Relaxed structures from a DFT study of the reaction Ni(CO)4* → Ni(CO)3* + CO* on Al/Ni-terminated NiAl(110) precovered with 4.3 C2H5 per nm²

They can include metastable forms and reference structures, such as a clean host or a free molecule. Learned potentials proposed many of the starting structures, and made any amorphous part.

A slab (Al32C8H20Ni32), relaxed in rev-vdW-DF2 with the first 32 atoms held:
92
Lattice="9.9787 0 0 -3.3262 9.408 0 0 0 25" pbc="T T F"
Ni 0 0 6
Al 2.495 0 6
Ni 4.989 0 6
Al 7.484 0 6
Al -0.832 2.352 6
Ni 1.663 2.352 6
Al 4.158 2.352 6
Ni 6.652 2.352 6
Ni -1.663 4.704 6
Al 0.832 4.704 6
Ni 3.326 4.704 6
Al 5.821 4.704 6
Al -2.495 7.056 6
Ni 0 7.056 6
Al 2.495 7.056 6
Ni 4.989 7.056 6
Al 0.832 1.176 8.037
Ni 3.326 1.176 8.037
Al 5.821 1.176 8.037
Ni 8.316 1.176 8.037
Ni 0 3.528 8.037
Al 2.495 3.528 8.037
Ni 4.989 3.528 8.037
Al 7.484 3.528 8.037
Al -0.832 5.88 8.037
Ni 1.663 5.88 8.037
Al 4.158 5.88 8.037
Ni 6.653 5.88 8.037
Ni -1.663 8.232 8.037
Al 0.832 8.232 8.037
Ni 3.326 8.232 8.037
Al 5.821 8.232 8.037
Al 7.466 0.006 10.015
Ni 9.95 0.007 10.003
Al 4.165 2.34 10.006
Al -0.824 2.377 10.042
Ni 1.678 2.382 10.021
Ni 6.664 2.351 9.993
Ni -1.645 4.7 10.014
Al 0.836 4.712 10.043
Al 5.813 4.692 10.038
Al -2.499 7.076 10.037
Ni 3.328 4.714 10.122
Ni 4.988 7.029 10.096
Ni 0.001 7.11 10.148
Al 2.484 7.05 10.096
Al -0.857 9.389 10.097
Ni 1.625 9.379 10.101
Ni 3.346 1.225 11.929
Ni 8.307 1.192 11.92
Ni 4.962 3.463 11.918
Ni 6.661 5.84 11.902
Ni 3.359 8.3 11.941
Al 0.83 1.186 12.023
Ni -0.031 3.535 12.027
Al -0.893 5.889 12.04
Ni 1.63 5.875 11.999
Al 5.845 1.207 12.128
Al 7.462 3.506 12.124
Ni -1.793 8.203 12.111
Al 5.801 8.303 12.122
Al 2.503 3.49 12.171
Al 4.161 5.916 12.322
Al 0.812 8.241 12.462
C 1.354 4.229 13.787
H 0.25 4.013 13.873
H 1.394 5.343 13.928
C -2.814 8.245 13.973
H 6.091 7.978 14.141
C 4.824 5.666 14.263
H 5.921 5.822 14.274
H -2.316 7.337 14.346
H 4.724 4.59 14.489
C 1.048 8.55 14.485
H 0.178 0.906 14.602
H 2.141 8.631 14.624
H 3.982 0.162 14.656
C 0.781 0.027 14.894
H 1.839 0.319 14.874
H 1.893 2.479 14.991
C 1.998 3.571 15.03
H 3.07 3.79 15.112
H 4.221 7.603 15.109
C 4.151 6.526 15.336
H 3.078 6.299 15.42
H 0.875 6.56 15.394
H -0.63 7.482 15.417
C 0.462 7.574 15.504
H -2.813 9.197 15.939
H 1.508 3.927 15.952
H 4.601 6.367 16.331
H 0.678 7.893 16.538
